Relaxed structures from a DFT study of these cases:
- W on Ga's site with added H near the interface of amorphous SiO2 on amorphous InGaZnO4
- W on Ga's site near the interface of amorphous SiO2 on amorphous InGaZnO4

They can include metastable forms and reference structures, such as a clean host or a free molecule. Learned potentials proposed many of the starting structures, and made any amorphous part.

A periodic cell (Ga19In20O150Si35WZn20, charge +2, net moment 1 μB), relaxed in HSE06:
245
Lattice="11 0 0 0 11 0 0 0 26.3236" pbc="T T T"
O 6.869 4.521 0.016
Si 9.313 10.033 0.115
O 4.738 10.268 0.056
O 7.621 9.916 0.188
O 6.705 1.854 0.41
O 9.757 0.494 0.481
Zn 8.841 2.097 0.509
Zn 0.418 5.779 0.539
O 1.547 7.453 0.531
O 4.647 3.72 0.58
Ga 6.273 0.109 0.715
O 2.16 2.432 0.721
O 2.118 10.374 0.823
In 5.374 5.771 0.902
O 9.51 6.014 0.994
O 6.58 7.46 1.142
O 9.979 8.991 1.203
In 8.551 7.564 1.832
Zn 3.042 3.792 1.928
Ga 0.944 8.694 1.893
O 9.09 3.151 2.129
O 1.075 4.661 2.132
In 1.929 0.947 2.193
O 6.072 10.73 2.493
O 4.325 5.372 2.691
Zn 4.633 9.32 2.705
Ga 10.725 3.524 2.801
O 2.755 8.407 2.85
O 0.053 7.441 3.127
O 0.777 10.209 3.126
O 6.038 2.783 3.208
Zn 7.888 2.348 3.34
O 0.495 1.962 3.358
O 3.174 2.479 3.435
O 3.535 10.879 3.364
Zn 0.905 5.824 3.747
O 8.154 8.429 3.697
Ga 5.556 4.453 3.781
Zn 3.684 6.944 3.782
Zn 7.431 10.21 3.85
O 7.012 5.575 3.936
In 5.067 1.141 4.006
O 8.581 0.755 4.207
Ga 2.268 9.778 4.157
O 5.152 8.178 4.314
O 10.391 4.472 4.435
In 10.658 0.499 4.611
In 9.945 8.019 4.76
Zn 6.837 7.322 4.907
O 2.373 6.118 4.99
Ga 2.589 2.119 5.151
In 8.437 4.83 5.265
O 6.226 10.861 5.295
O 1.759 0.488 5.416
O 4.76 4.539 5.447
O 7.304 3.114 5.628
O 2.651 8.95 5.723
O 10.588 9.692 5.671
O 4.288 1.825 5.911
O 8.665 6.8 5.925
Zn 5.089 9.296 5.983
Zn 10.928 3.494 6.139
In 7.913 1.188 6.327
O 10.107 1.75 6.27
O 1.89 3.468 6.263
Ga 3.158 4.902 6.301
O 0.144 6.943 6.325
Ga 1.938 7.464 6.525
Ga 5.66 3.472 6.719
O 6.299 7.928 6.977
O 9.581 4.644 7.176
In 2.079 10.427 7.263
O 8.277 10.44 7.413
O 2.965 6.282 7.489
Zn 10.117 9.812 7.523
O 4.292 10.125 7.585
Ga 4.533 0.95 7.661
O 6.157 1.799 7.652
O 6.596 4.873 7.665
W 10.008 6.414 7.721
O 4.004 3.832 7.883
Ga 7.516 8.882 7.935
O 2.787 1.216 8.247
O 1.572 8.542 8.165
Zn 10.385 1.613 8.278
O 9.227 8.006 8.301
O 8.502 2.2 8.449
Zn 5.725 6.612 8.39
O 0.372 10.937 8.397
Ga 2.388 2.984 8.463
Ga 7.906 3.961 8.616
O 0.57 3.156 8.822
O 0.322 5.975 8.949
In 2.318 6.946 9.42
Ga 6.825 1.484 9.475
O 4.365 7.667 9.472
O 6.904 9.204 9.63
O 5.07 0.696 9.738
O 8.976 5.066 9.711
Zn 4.842 4.094 9.783
In 4.783 9.618 9.799
O 6.646 3.325 9.945
Zn 0.939 9.688 9.98
Ga 10.651 4.149 10.113
O 3.146 3.05 10.248
O 6.326 6.209 10.368
O 3.575 5.582 10.545
O 10.296 10.444 10.745
O 2.848 10.136 10.774
O 7.74 0.814 10.93
In 3.182 1.145 10.953
O 1.381 8.025 11.034
In 8.375 9.755 10.976
O 9.835 2.707 11.136
Ga 7.956 5.907 11.141
Ga 4.827 6.786 11.305
O 0.601 4.981 11.444
Zn 2.501 4.329 11.536
O 8.98 7.343 11.631
Ga 10.551 1.05 11.668
In 7.819 2.774 11.85
O 1.288 1.549 11.923
O 4.8 8.566 12.017
In 0.087 6.99 12.249
O 5.75 2.566 12.331
O 7.6 4.745 12.514
In 2.722 9 12.719
O 7.594 9.524 12.86
O 3.64 1.132 13.015
O 4.587 5.822 13.062
O 9.917 0.168 13.258
Zn 0.445 4.189 13.279
O 2.225 7.044 13.392
Si 5.129 1.604 13.514
O 2.417 4.397 13.467
Ga 5.757 9.266 13.543
Zn 8.503 7.92 13.556
O 10.404 8.512 13.565
O 5.942 0.194 13.653
Zn 7.896 0.287 13.727
O 10.331 5.695 13.726
O 1.333 10.285 13.774
O 8.258 2.188 13.922
In 5.953 4.289 13.869
Si 3.15 5.808 13.91
In 1.779 1.427 14.004
O 10.903 2.612 14.107
Si 10.752 9.994 14.053
O 6.611 7.817 14.405
O 4.057 9.304 14.489
O 5.13 2.603 14.747
Si 9.488 2.616 14.916
Si 9.759 5.582 15.233
O 9.147 4.107 15.442
O 8.637 6.755 15.392
O 6.402 5.343 15.493
O 3.453 5.779 15.492
Si 6.978 6.796 15.623
O 10.244 10.129 15.587
O 2.097 1.959 15.885
Si 4.04 9.722 16.085
O 9.655 1.62 16.167
O 0.001 5.781 16.208
O 5.351 10.635 16.284
O 2.719 10.526 16.515
O 7.845 10.833 16.481
Si 9.443 0.085 16.624
O 4.375 3.799 17.024
Si 3.585 5.184 17.008
Si 2.453 1.027 17.132
O 6.637 7.434 17.053
O 4.213 8.468 17.062
Si 6.464 0.242 17.267
O 6.277 1.84 17.385
O 2.084 4.996 17.597
Si 0.572 5.55 17.689
Si 4.933 2.594 17.919
Si 5.247 7.538 17.886
O 3.761 1.48 17.974
O 4.446 6.15 17.984
O 9.938 10.795 18.114
O 1.25 0.99 18.199
O 0.557 7.018 18.359
O 10.596 4.548 18.501
O 6.412 10.597 18.746
Si 10.91 0.724 19.03
O 10.052 2.071 19.281
O 5.715 8.133 19.318
O 5.322 3.151 19.392
O 2.586 8.121 19.669
Si 10.323 3.577 19.765
Si 1.149 7.386 19.8
Si 5.84 9.647 19.918
O 0.266 0.013 20.42
O 4.321 9.989 20.374
O 3.095 3.985 20.456
O 1.346 6.019 20.623
O 0.153 8.386 20.578
O 0.63 3.507 20.695
Si 4.68 3.868 20.669
O 9.091 4.119 20.688
O 5.206 5.389 20.877
Si 3.314 8.856 20.921
Si 1.755 4.551 21.12
O 6.719 9.791 21.258
Si 0.59 9.746 21.352
O 4.04 7.694 21.803
O 2.157 9.62 21.752
O 4.974 3.018 22.011
Si 4.982 6.416 22.099
Si 8.81 3.96 22.27
O 7.538 3.019 22.538
O 6.457 6.94 22.459
O 1.899 4.661 22.718
O 10.784 9.873 22.725
Si 6.724 10.361 22.791
O 6.052 0.829 22.879
O 8.884 8.033 22.866
Si 6.103 2.424 22.988
O 10.151 3.413 22.985
O 8.53 5.396 23.032
Si 7.845 6.867 23.23
O 8.292 10.587 23.159
O 4.339 5.558 23.349
Si 9.415 9.471 23.427
O 6.038 9.366 23.841
Si 2.905 5.015 23.909
O 5.776 2.876 24.519
Si 10.553 3.424 24.551
O 0.713 2.338 24.831
O 2.962 3.65 24.805
O 2.329 6.283 24.76
O 7.57 6.902 24.844
O 9.706 9.391 25.011
O 2.953 0.866 25.116
O 2.817 9.038 25.075
O 10.861 4.911 25.163
O 9.113 3.154 25.29
Si 2.227 2.319 25.419
In 8.684 5.238 25.62
In 6.155 8.419 25.603
Si 2.736 7.532 25.704
Si 3.141 10.428 25.884
Si 5.947 3.181 26.089
O 4.29 7.239 26.174

A periodic cell (Ga19In20O150Si35WZn20, charge +1, net moment 2 μB), relaxed in HSE06:
245
Lattice="11 0 0 0 11 0 0 0 26.3236" pbc="T T T"
O 6.87 4.52 0.033
O 4.753 10.281 0.035
Si 9.308 10.023 0.117
O 7.617 9.926 0.179
O 6.701 1.856 0.412
O 9.758 0.488 0.458
Zn 8.84 2.09 0.533
O 4.641 3.73 0.579
Zn 0.429 5.766 0.565
O 1.54 7.457 0.555
Ga 6.27 0.112 0.729
O 2.159 2.44 0.725
O 2.146 10.402 0.828
In 5.39 5.776 0.934
O 9.526 6.001 1.022
O 6.642 7.434 1.149
O 9.968 8.984 1.208
Zn 3.03 3.803 1.947
In 8.603 7.537 1.93
Ga 0.906 8.665 1.95
O 9.075 3.142 2.146
In 1.92 0.948 2.203
O 1.065 4.663 2.158
O 6.062 10.715 2.497
O 4.321 5.368 2.697
Zn 4.609 9.321 2.741
Ga 10.709 3.524 2.824
O 2.701 8.402 2.88
O 0.761 10.215 3.123
O 6.013 2.784 3.189
O 10.961 7.43 3.154
O 0.478 1.955 3.36
Zn 7.867 2.36 3.377
O 3.16 2.472 3.437
O 3.519 10.87 3.38
Ga 5.553 4.451 3.794
Zn 0.845 5.825 3.802
Zn 3.656 6.937 3.79
O 8.158 8.416 3.771
O 7.012 5.573 3.95
Zn 7.41 10.191 3.881
In 5.05 1.143 4.01
O 8.556 0.745 4.205
Ga 2.235 9.791 4.188
O 5.133 8.159 4.301
O 10.369 4.472 4.448
In 10.634 0.496 4.622
Zn 6.817 7.312 4.95
In 9.938 7.981 4.891
O 2.359 6.105 4.975
Ga 2.574 2.129 5.158
In 8.419 4.83 5.311
O 6.173 10.848 5.288
O 1.759 0.491 5.418
O 4.742 4.537 5.446
O 7.267 3.093 5.599
O 2.648 8.941 5.741
O 10.641 9.697 5.678
O 4.275 1.834 5.919
O 8.609 6.784 6.026
Zn 5.042 9.28 5.98
Zn 10.9 3.518 6.184
In 7.899 1.193 6.332
O 10.09 1.759 6.259
O 1.872 3.475 6.259
Ga 3.136 4.917 6.295
O 0.136 6.909 6.344
Ga 1.875 7.463 6.54
Ga 5.63 3.461 6.72
O 6.26 7.929 6.96
O 9.452 4.529 7.2
In 2.077 10.426 7.266
O 8.271 10.429 7.318
O 2.987 6.313 7.467
Zn 10.117 9.758 7.538
O 4.285 10.127 7.597
Ga 4.546 0.946 7.665
O 6.15 1.812 7.667
O 6.565 4.847 7.672
W 9.938 6.355 7.85
O 3.986 3.842 7.881
Ga 7.532 8.869 7.879
O 1.581 8.547 8.207
O 2.808 1.207 8.274
Zn 10.382 1.589 8.26
O 9.218 8.119 8.348
Zn 5.711 6.606 8.365
O 0.374 10.934 8.372
O 8.491 2.125 8.476
Ga 2.395 2.978 8.462
Ga 7.97 3.946 8.535
O 0.583 3.113 8.807
O 0.392 5.865 8.969
In 2.32 6.912 9.411
Ga 6.866 1.468 9.515
O 4.36 7.665 9.476
O 6.892 9.255 9.564
O 8.998 5.114 9.671
O 5.111 0.698 9.766
Zn 4.878 4.081 9.76
In 4.788 9.618 9.782
O 6.701 3.334 9.931
Zn 0.961 9.661 9.95
Ga 10.726 4.213 10.06
O 3.168 3.053 10.247
O 6.343 6.25 10.345
O 3.606 5.567 10.541
O 10.318 10.427 10.703
O 2.862 10.137 10.77
In 3.188 1.145 10.931
In 8.443 9.617 10.865
O 7.802 0.811 11.016
O 1.413 8.015 11.046
O 9.871 2.751 11.087
Ga 7.978 5.953 11.087
Ga 4.835 6.796 11.284
Zn 2.538 4.323 11.548
O 0.636 4.982 11.469
Ga 10.544 1.06 11.592
O 9.017 7.383 11.582
In 7.865 2.879 11.791
O 1.286 1.539 11.895
O 4.796 8.561 12.019
O 5.787 2.614 12.323
In 0.119 6.987 12.259
O 7.622 4.828 12.494
In 2.728 8.998 12.702
O 7.565 9.488 12.729
O 3.652 1.191 12.995
O 4.594 5.838 13.065
O 9.932 0.184 13.197
Zn 7.886 0.358 13.289
Zn 0.451 4.182 13.271
O 2.227 7.052 13.415
Si 5.152 1.637 13.491
O 2.431 4.402 13.479
Zn 8.506 7.961 13.538
O 10.398 8.525 13.542
Ga 5.772 9.292 13.514
O 5.953 0.214 13.595
O 10.336 5.699 13.723
O 8.268 2.214 13.836
In 5.978 4.311 13.848
O 1.334 10.287 13.764
Si 3.159 5.815 13.915
In 1.777 1.427 13.971
Si 10.743 10.015 14.017
O 10.911 2.613 14.116
O 6.657 7.89 14.436
O 4.072 9.332 14.476
O 5.166 2.621 14.738
Si 9.465 2.606 14.873
Si 9.755 5.568 15.222
O 9.121 4.1 15.407
O 8.655 6.757 15.405
O 6.396 5.39 15.467
O 3.457 5.794 15.499
O 10.222 10.144 15.545
Si 7.001 6.828 15.627
O 2.121 1.954 15.854
O 9.591 1.616 16.134
Si 4.059 9.741 16.071
O -0.001 5.73 16.206
O 5.355 10.67 16.279
O 2.729 10.525 16.523
Si 9.428 0.078 16.604
O 7.846 10.779 16.592
O 4.403 3.82 17.025
Si 3.597 5.196 17.008
O 4.242 8.48 17.041
Si 2.475 1.038 17.111
O 6.659 7.429 17.076
Si 6.46 0.251 17.288
O 6.302 1.857 17.392
O 2.097 4.99 17.602
Si 0.578 5.524 17.685
Si 4.953 2.607 17.912
Si 5.257 7.55 17.884
O 3.783 1.494 17.953
O 4.444 6.169 17.99
O 10.007 10.79 18.07
O 1.286 1.036 18.196
O 0.547 6.998 18.347
O 10.615 4.522 18.514
O 6.338 10.637 18.78
Si 10.947 0.719 19.006
O 10.07 2.048 19.289
O 5.702 8.149 19.323
O 5.319 3.153 19.396
O 2.565 8.108 19.671
Si 10.336 3.552 19.776
Si 1.128 7.371 19.791
Si 5.804 9.659 19.938
O 4.284 9.977 20.407
O 0.305 10.99 20.39
O 3.094 3.989 20.477
O 1.322 6.007 20.616
O 0.127 8.37 20.566
O 0.634 3.492 20.721
Si 4.68 3.86 20.679
O 9.094 4.086 20.689
O 5.216 5.376 20.889
Si 3.289 8.828 20.935
Si 1.75 4.551 21.136
Si 0.572 9.727 21.343
O 6.689 9.798 21.274
O 4.024 7.665 21.804
O 2.127 9.57 21.776
O 4.973 3.002 22.015
Si 4.983 6.403 22.109
Si 8.806 3.945 22.272
O 7.536 3 22.542
O 6.452 6.942 22.46
O 1.896 4.693 22.731
O 10.75 9.884 22.7
Si 6.704 10.351 22.814
O 6.035 0.82 22.915
O 8.877 8.028 22.861
Si 6.099 2.417 23.003
O 10.143 3.408 23.001
O 8.523 5.392 23
Si 7.843 6.856 23.227
O 8.274 10.581 23.172
O 4.345 5.549 23.361
Si 9.399 9.465 23.43
Si 2.907 5.024 23.927
O 6.034 9.339 23.856
O 5.778 2.891 24.526
Si 10.548 3.429 24.567
O 0.711 2.344 24.838
O 2.959 3.651 24.803
O 2.352 6.29 24.792
O 7.577 6.884 24.84
O 9.703 9.377 25.009
O 2.955 0.876 25.105
O 2.82 9.041 25.093
O 10.861 4.919 25.169
O 9.114 3.161 25.314
Si 2.226 2.322 25.427
In 6.183 8.416 25.636
In 8.685 5.244 25.66
Si 2.742 7.543 25.743
Si 3.153 10.441 25.888
Si 5.943 3.186 26.101
O 4.296 7.257 26.224

A periodic cell (Ga19HIn20O150Si35WZn20, charge +4), relaxed in r2SCAN:
246
Lattice="11 0 0 0 11 0 0 0 26.3236" pbc="T T T"
Si 9.349 10.098 0.11
O 7.658 9.888 0.263
O 4.691 10.185 0.281
O 6.735 1.825 0.376
Zn 0.564 5.692 0.407
O 1.623 7.41 0.531
O 9.755 0.533 0.612
Zn 8.832 2.139 0.559
O 4.683 3.684 0.579
O 2.139 2.454 0.695
Ga 6.306 0.105 0.752
O 2.025 10.348 0.8
In 5.454 5.691 0.868
O 9.658 5.891 0.871
O 10.136 9.017 1.083
O 6.726 7.345 1.319
In 8.895 7.498 1.756
Ga 0.972 8.794 1.777
Zn 3.011 3.821 1.906
O 1.082 4.697 2.144
In 1.818 1.004 2.164
O 9.046 3.211 2.16
Zn 4.426 9.473 2.435
O 6.046 10.779 2.524
O 4.27 5.41 2.642
Ga 10.681 3.613 2.81
O 2.606 8.468 2.821
O 10.866 7.457 3.088
O 0.694 10.283 3.122
O 6 2.775 3.177
O 3.433 10.959 3.291
O 0.482 2.071 3.421
Zn 7.854 2.417 3.384
Zn 6.523 7.375 3.417
O 3.175 2.573 3.455
O 8.159 8.5 3.508
Ga 5.439 4.414 3.743
O 6.945 5.524 3.733
Zn 0.847 5.909 3.706
Zn 3.555 6.987 3.671
Zn 7.418 10.261 3.83
In 5.024 1.145 3.997
O 5.015 8.294 4.087
O 8.55 0.804 4.234
Ga 2.195 9.858 4.157
O 10.308 4.577 4.452
In 10.625 0.548 4.612
In 9.807 8.1 4.757
O 2.323 6.167 4.965
Ga 2.555 2.16 5.143
In 8.294 4.964 5.229
O 6.222 10.861 5.297
O 1.735 0.51 5.419
O 4.748 4.594 5.445
O 7.274 3.185 5.606
O 2.695 8.987 5.676
O 10.563 9.714 5.688
O 4.264 1.844 5.909
Zn 5.099 9.292 5.852
O 8.62 6.868 6.005
Zn 10.868 3.534 6.07
In 7.895 1.241 6.342
O 10.089 1.793 6.293
O 1.842 3.496 6.288
Ga 3.129 4.923 6.283
O 0.138 6.989 6.32
H 7.116 7.417 6.501
Ga 1.974 7.514 6.492
Ga 5.63 3.506 6.731
O 6.426 7.901 7.052
O 9.518 4.739 7.213
In 2.117 10.449 7.272
O 2.903 6.283 7.482
Zn 10.124 9.896 7.537
O 4.363 10.095 7.528
O 8.278 10.481 7.47
O 6.168 1.829 7.637
Ga 4.559 0.929 7.65
O 6.621 4.915 7.681
W 10.046 6.447 7.678
O 4.004 3.865 7.878
O 1.587 8.569 8.123
Ga 7.542 8.971 8.104
O 2.805 1.23 8.247
Zn 10.386 1.636 8.294
O 9.19 7.954 8.34
Ga 2.368 3.005 8.442
O 0.39 10.97 8.426
O 8.509 2.226 8.474
Zn 5.752 6.518 8.525
Ga 7.876 3.97 8.699
O 0.536 3.196 8.838
O 0.346 6.149 8.815
In 2.415 7.029 9.428
O 4.442 7.67 9.401
Ga 6.823 1.472 9.484
O 5.061 0.695 9.701
Zn 4.817 4.064 9.831
O 9.001 5.013 9.801
O 6.913 9.179 9.769
In 4.801 9.612 9.872
O 6.608 3.309 9.972
Zn 0.924 9.703 10
O 3.114 3.07 10.235
Ga 10.573 3.967 10.24
O 6.349 6.172 10.462
O 3.589 5.605 10.563
O 2.84 10.118 10.75
O 10.289 10.413 10.775
O 7.692 0.766 10.939
In 3.144 1.147 10.928
O 1.369 8.022 11.003
O 9.768 2.609 11.225
In 8.379 9.74 11.164
Ga 7.978 5.848 11.254
O 0.57 4.975 11.395
Ga 4.859 6.727 11.422
Zn 2.468 4.348 11.522
O 8.963 7.338 11.681
Ga 10.541 0.985 11.755
O 1.265 1.571 11.91
In 7.753 2.659 11.955
O 4.8 8.542 12.014
O 5.667 2.523 12.341
In 0.099 6.983 12.266
O 7.59 4.659 12.592
In 2.717 9.012 12.748
O 3.595 1.022 12.996
O 4.572 5.762 13.1
O 7.623 9.497 13.058
O 9.868 0.118 13.313
Zn 0.412 4.169 13.274
O 2.209 7.015 13.362
Si 5.068 1.527 13.515
O 2.375 4.367 13.456
O 5.91 0.139 13.648
Zn 8.516 7.851 13.634
O 10.423 8.473 13.614
Ga 5.749 9.202 13.59
O 10.289 5.666 13.708
O 1.32 10.291 13.767
In 5.912 4.205 13.949
Si 3.115 5.774 13.924
In 1.771 1.443 14.016
O 8.195 2.127 14.031
Zn 7.832 0.208 14.091
O 10.854 2.58 14.07
Si 10.751 9.966 14.095
O 6.525 7.65 14.338
O 4.04 9.238 14.507
O 5.042 2.507 14.768
Si 9.475 2.596 14.952
Si 9.749 5.564 15.236
O 8.6 6.724 15.398
O 9.147 4.09 15.469
O 3.421 5.755 15.5
O 6.397 5.243 15.577
Si 6.926 6.724 15.623
O 10.287 10.102 15.645
O 2.078 2.017 15.89
Si 4.011 9.698 16.101
O 9.707 1.611 16.204
O 0.01 5.791 16.182
O 5.366 10.562 16.274
O 7.856 10.85 16.379
O 2.705 10.561 16.457
Si 9.47 0.076 16.653
O 4.362 3.768 17.003
Si 3.561 5.148 17.02
O 6.567 7.449 17.005
Si 2.428 1.046 17.119
O 4.135 8.465 17.113
Si 6.469 0.204 17.25
O 6.263 1.798 17.368
O 2.061 4.954 17.604
Si 0.563 5.555 17.677
Si 4.925 2.57 17.91
Si 5.201 7.52 17.89
O 3.742 1.462 17.979
O 4.426 6.117 17.99
O 1.198 0.984 18.154
O 9.872 10.803 18.171
O 0.583 7.028 18.335
O 10.56 4.577 18.487
O 6.481 10.538 18.723
Si 10.885 0.752 19.043
O 10.029 2.102 19.29
O 5.716 8.092 19.317
O 5.332 3.151 19.37
O 2.618 8.092 19.668
Si 10.322 3.61 19.762
Si 1.153 7.405 19.785
Si 5.862 9.61 19.904
O 4.341 9.987 20.33
O 0.296 0.072 20.434
O 3.119 4.092 20.397
O 0.167 8.445 20.526
Si 4.697 3.904 20.634
O 0.653 3.527 20.663
O 9.104 4.173 20.706
O 1.292 6.056 20.655
O 5.288 5.402 20.871
Si 3.344 8.853 20.907
Si 1.765 4.587 21.096
O 6.703 9.713 21.276
Si 0.623 9.779 21.331
O 2.189 9.625 21.737
O 4.086 7.704 21.81
O 4.937 3.036 21.983
Si 5.031 6.422 22.094
Si 8.817 3.955 22.275
O 7.512 3.057 22.534
O 6.496 6.955 22.51
O 1.942 4.647 22.702
O 10.82 9.892 22.711
O 6.036 0.826 22.785
Si 6.723 10.363 22.778
Si 6.076 2.419 22.934
O 8.924 8.046 22.906
O 10.152 3.345 22.954
O 8.571 5.386 23.123
O 8.302 10.621 23.084
O 4.396 5.541 23.341
Si 7.884 6.885 23.273
Si 9.433 9.525 23.389
Si 2.967 4.969 23.883
O 6.071 9.444 23.936
O 5.739 2.81 24.486
Si 10.619 3.311 24.501
O 0.782 2.214 24.751
O 3.017 3.596 24.775
O 2.426 6.212 24.808
O 7.622 6.922 24.905
O 9.706 9.53 24.98
O 10.98 4.796 25.089
O 2.888 8.997 25.092
O 3.048 0.829 25.175
O 9.188 3.058 25.277
Si 2.274 2.28 25.39
In 8.756 5.152 25.512
Si 2.825 7.485 25.718
In 6.244 8.395 25.654
Si 3.14 10.381 25.921
Si 5.959 3.135 26.038
O 6.915 4.465 26.245
O 4.398 7.242 26.217

A periodic cell (Ga19HIn20O150Si35WZn20, charge +4), relaxed in r2SCAN:
246
Lattice="11 0 0 0 11 0 0 0 26.3236" pbc="T T T"
O 6.894 4.487 0.012
O 4.74 10.193 0.129
O 7.671 9.848 0.212
Si 9.362 10.052 0.169
O 6.745 1.815 0.396
Zn 8.856 2.112 0.547
Zn 0.42 5.75 0.536
O 1.553 7.4 0.477
O 4.678 3.655 0.594
Ga 6.329 0.066 0.704
O 9.738 0.493 0.698
O 2.177 2.383 0.727
O 2.072 10.286 0.786
In 5.37 5.735 0.857
O 9.499 6.006 0.973
O 6.422 7.539 1.215
O 10.032 8.95 1.209
In 8.46 7.585 1.679
Ga 0.977 8.665 1.799
Zn 3.08 3.735 1.9
O 1.141 4.617 2.113
In 1.965 0.877 2.171
O 9.126 3.178 2.201
Zn 4.762 9.208 2.534
O 6.157 10.694 2.491
O 4.338 5.305 2.673
O 2.902 8.317 2.748
Ga 10.826 3.453 2.778
O 0.232 7.375 3.107
O 0.849 10.112 3.141
O 6.129 2.691 3.21
Zn 7.958 2.17 3.291
O 3.593 10.822 3.252
O 0.559 1.891 3.359
O 3.253 2.474 3.471
O 8.202 8.375 3.631
Ga 5.585 4.364 3.708
Zn 1.073 5.768 3.717
Zn 3.803 6.893 3.743
O 7.048 5.508 3.802
Zn 7.472 10.14 3.857
In 5.096 1.06 3.973
Ga 2.406 9.646 4.042
O 8.665 0.654 4.234
O 5.245 8.142 4.284
O 10.567 4.38 4.46
In 10.758 0.411 4.629
In 10.017 7.997 4.622
Zn 6.9 7.253 4.764
In 8.555 4.677 4.949
O 2.501 6.076 5.023
Ga 2.648 2.111 5.176
O 6.274 10.806 5.296
O 1.829 0.484 5.437
O 4.89 4.514 5.427
O 7.39 3.064 5.669
O 2.818 8.93 5.651
O 10.671 9.583 5.689
O 8.753 6.64 5.775
O 4.37 1.81 5.932
Zn 5.118 9.257 5.961
Zn 10.987 3.378 6.165
O 0.257 6.822 6.215
In 7.972 1.086 6.34
O 10.175 1.657 6.315
O 1.961 3.47 6.346
Ga 3.316 4.872 6.343
Ga 2.122 7.423 6.445
Ga 5.664 3.267 6.616
H 7.019 5.479 7.015
O 6.3 7.807 6.984
O 9.516 4.601 7.173
In 2.125 10.365 7.241
O 8.324 10.294 7.406
O 3.297 6.349 7.487
W 10.095 6.324 7.527
Zn 10.16 9.696 7.527
O 4.33 10.069 7.606
Ga 4.548 0.889 7.736
O 6.218 1.692 7.651
O 6.654 4.85 7.657
O 4.109 3.796 7.871
O 1.567 8.426 7.974
Ga 7.477 8.794 7.981
O 2.776 1.198 8.238
O 9.192 7.785 8.184
Zn 10.434 1.497 8.335
Zn 5.263 6.785 8.309
Ga 2.398 2.978 8.437
O 0.408 10.816 8.432
O 8.564 2.113 8.477
Ga 7.996 3.873 8.641
O 0.388 6.007 8.691
O 0.538 3.128 8.841
In 2.267 7.036 9.433
Ga 6.828 1.46 9.487
O 4.242 7.801 9.598
O 8.992 5.016 9.743
O 6.91 9.171 9.676
O 5.026 0.742 9.75
Zn 4.867 4.163 9.821
O 6.651 3.316 9.883
In 4.821 9.687 9.986
Zn 0.89 9.819 10.117
O 3.138 3.099 10.216
Ga 10.572 3.983 10.211
O 6.181 6.127 10.305
O 3.485 5.633 10.511
O 2.789 10.174 10.849
O 10.225 10.534 10.785
O 1.223 8.07 10.944
O 7.638 0.783 10.973
In 3.118 1.207 10.982
Ga 7.85 5.892 11.101
In 8.336 9.753 11.105
O 9.723 2.675 11.23
Ga 4.764 6.802 11.337
O 0.54 5.016 11.367
Zn 2.441 4.359 11.502
O 8.854 7.362 11.61
Ga 10.488 1.071 11.805
O 1.227 1.64 11.934
In 7.7 2.726 11.928
O 4.806 8.615 12.042
In 0.008 7.018 12.229
O 5.61 2.569 12.288
O 7.502 4.745 12.497
In 2.703 9.078 12.798
O 3.559 1.086 13.044
O 4.52 5.845 13.042
O 7.587 9.552 13.014
O 9.835 0.184 13.349
Zn 0.382 4.221 13.254
O 2.165 7.082 13.329
O 2.341 4.431 13.433
Si 5.048 1.605 13.51
Zn 8.441 7.878 13.583
O 10.346 8.528 13.553
Ga 5.732 9.276 13.607
O 5.887 0.214 13.653
O 10.258 5.715 13.702
O 1.27 10.331 13.783
In 5.873 4.314 13.897
Si 3.077 5.841 13.892
Zn 7.818 0.272 14.035
In 1.723 1.485 14.049
O 8.167 2.202 13.997
O 10.824 2.638 14.062
Si 10.699 9.996 14.095
O 6.504 7.733 14.36
O 4.014 9.296 14.527
O 5.05 2.613 14.739
Si 9.44 2.647 14.938
Si 9.723 5.618 15.236
O 8.576 6.779 15.387
O 9.124 4.14 15.467
O 6.37 5.311 15.547
O 3.405 5.805 15.466
Si 6.907 6.787 15.63
O 10.241 10.104 15.645
O 2.049 2.077 15.912
Si 3.984 9.761 16.12
O 9.677 1.636 16.169
O 10.976 5.85 16.189
O 5.334 10.632 16.266
O 7.824 10.887 16.375
O 2.676 10.621 16.475
Si 9.436 0.105 16.639
O 4.358 3.823 16.996
Si 3.544 5.196 16.993
O 6.549 7.492 17.02
Si 2.405 1.107 17.143
O 4.122 8.534 17.134
Si 6.445 0.255 17.244
O 6.248 1.85 17.354
O 2.042 4.98 17.564
Si 0.548 5.584 17.675
Si 4.919 2.627 17.908
Si 5.18 7.571 17.901
O 3.727 1.527 17.987
O 4.391 6.174 17.97
O 1.178 1.039 18.181
O 9.853 10.838 18.153
O 0.593 7.042 18.361
O 10.548 4.595 18.48
O 6.443 10.583 18.712
Si 10.853 0.777 19.048
O 9.985 2.122 19.297
O 5.703 8.134 19.329
O 5.354 3.197 19.364
O 2.625 8.12 19.696
Si 10.304 3.63 19.758
Si 1.173 7.405 19.812
Si 5.864 9.654 19.913
O 0.253 0.063 20.425
O 3.12 4.046 20.379
O 4.352 10.019 20.383
O 0.647 3.517 20.635
Si 4.701 3.921 20.637
O 0.174 8.426 20.564
O 9.119 4.215 20.728
O 1.335 6.043 20.66
O 5.236 5.439 20.87
Si 3.34 8.887 20.941
Si 1.772 4.555 21.079
O 6.762 9.785 21.248
Si 0.601 9.787 21.342
O 2.172 9.667 21.746
O 4.07 7.734 21.848
O 4.971 3.067 21.989
Si 5.003 6.44 22.115
Si 8.833 3.996 22.299
O 7.543 3.074 22.542
O 6.482 6.953 22.515
O 1.942 4.563 22.684
O 10.793 9.911 22.716
O 6.063 0.86 22.8
Si 6.731 10.388 22.771
Si 6.104 2.452 22.95
O 10.171 3.41 22.995
O 8.912 8.059 22.974
O 8.56 5.411 23.153
O 8.287 10.611 23.2
O 4.361 5.548 23.35
Si 7.858 6.899 23.307
Si 9.445 9.528 23.462
O 5.995 9.432 23.838
Si 2.924 4.97 23.874
O 5.777 2.853 24.505
Si 10.587 3.359 24.556
O 2.291 6.246 24.681
O 0.745 2.266 24.825
O 2.984 3.626 24.819
O 7.554 6.933 24.929
O 2.848 8.995 25.036
O 9.81 9.532 25.039
O 3.004 0.824 25.142
O 10.897 4.839 25.198
O 9.138 3.077 25.292
Si 2.261 2.28 25.414
In 8.711 5.188 25.573
Si 2.726 7.473 25.63
In 6.071 8.414 25.561
Si 3.148 10.367 25.876
Si 5.971 3.139 26.071
O 4.281 7.159 26.089
